Relaxed structures from a DFT study of these cases:
- DyAlO3 (Pnma)
- perovskite DyAlO3; stress-free
- ilmenite-type DyAlO3; stress-free
- 4H hexagonal DyAlO3; stress-free

They can include metastable forms, forms that only their symmetry keeps from distorting, and reference structures, such as a clean host or a free molecule. Many lattices were held, and may come from another functional. Learned potentials proposed many of the starting structures, and made any amorphous part.

A crystal, started in the perovskite structure (DyAlO3), relaxed in PBEsol with the lattice free:
{"group": "Pnma", "cell": {"a": 5.324, "b": 7.363, "c": 5.158}, "sites": [["Al", "4b", 0, 0, 0.5], ["Dy", "4c", 0.0555, 0.25, 0.9863], ["O", "4c", 0.0226, 0.75, 0.5869], ["O", "8d", 0.2057, 0.5459, 0.2054]]}

A crystal, started in the perovskite structure (DyAlO3), relaxed in r2SCAN+rVV10 with the lattice free:
{"group": "Pnma", "cell": {"a": 5.298, "b": 7.361, "c": 5.164}, "sites": [["Al", "4b", 0, 0, 0.5], ["Dy", "4c", 0.0512, 0.25, 0.9879], ["O", "4c", 0.0207, 0.75, 0.5838], ["O", "8d", 0.2076, 0.5443, 0.2073]]}

A crystal, started in the perovskite structure (DyAlO3), relaxed in LDA with the lattice free:
{"group": "Pnma", "cell": {"a": 5.277, "b": 7.299, "c": 5.116}, "sites": [["Al", "4b", 0, 0, 0.5], ["Dy", "4c", 0.0553, 0.25, 0.9865], ["O", "4c", 0.0215, 0.75, 0.5858], ["O", "8d", 0.2061, 0.5453, 0.2057]]}

A crystal, started in the ilmenite structure (DyAlO3), relaxed in PBEsol with the lattice free:
{"group": "R-3", "cell": {"a": 5.205, "c": 14.307}, "sites": [["Al", "6c", 0, 0, 0.1556], ["Dy", "6c", 0, 0, 0.3685], ["O", "18f", 0.0155, 0.6204, 0.4243]]}

A crystal, started in the ilmenite structure (DyAlO3), loosely relaxed in r2SCAN+rVV10 with the lattice free:
{"group": "R-3", "cell": {"a": 5.19, "c": 14.348}, "sites": [["Al", "6c", 0, 0, 0.1559], ["Dy", "6c", 0, 0, 0.369], ["O", "18f", 0.0145, 0.6194, 0.4249]]}

A crystal, started in the ilmenite structure (DyAlO3), loosely relaxed in LDA with the lattice free:
{"group": "R-3", "cell": {"a": 5.166, "c": 14.175}, "sites": [["Al", "6c", 0, 0, 0.1554], ["Dy", "6c", 0, 0, 0.3686], ["O", "18f", 0.0155, 0.6193, 0.4242]]}

A crystal, started in the hexagonal perovskite structure (DyAlO3), relaxed in PBEsol with the lattice free:
{"group": "P31c", "cell": {"a": 5.264, "c": 9.031}, "sites": [["Al", "2b", "1/3", "2/3", 0.1006], ["Al", "2b", "1/3", "2/3", 0.3804], ["Dy", "2a", 0, 0, 0.0633], ["Dy", "2b", "1/3", "2/3", 0.7771], ["O", "6c", 0.0082, 0.413, 0.9817], ["O", "6c", 0.094, 0.7351, 0.2323]]}

A crystal, started in the hexagonal perovskite structure (DyAlO3), loosely relaxed in r2SCAN+rVV10 with the lattice free:
{"group": "P31c", "cell": {"a": 5.258, "c": 8.945}, "sites": [["Al", "2b", "1/3", "2/3", 0.1012], ["Al", "2b", "1/3", "2/3", 0.3806], ["Dy", "2a", 0, 0, 0.058], ["Dy", "2b", "1/3", "2/3", 0.7722], ["O", "6c", 0.0065, 0.4168, 0.9837], ["O", "6c", 0.0968, 0.7387, 0.2335]]}

A crystal, started in the hexagonal perovskite structure (DyAlO3), loosely relaxed in LDA with the lattice free:
{"group": "P31c", "cell": {"a": 5.219, "c": 8.912}, "sites": [["Al", "2b", "1/3", "2/3", 0.1009], ["Al", "2b", "1/3", "2/3", 0.3805], ["Dy", "2a", 0, 0, 0.0603], ["Dy", "2b", "1/3", "2/3", 0.7747], ["O", "6c", 0.0078, 0.4154, 0.9826], ["O", "6c", 0.0955, 0.7384, 0.2331]]}
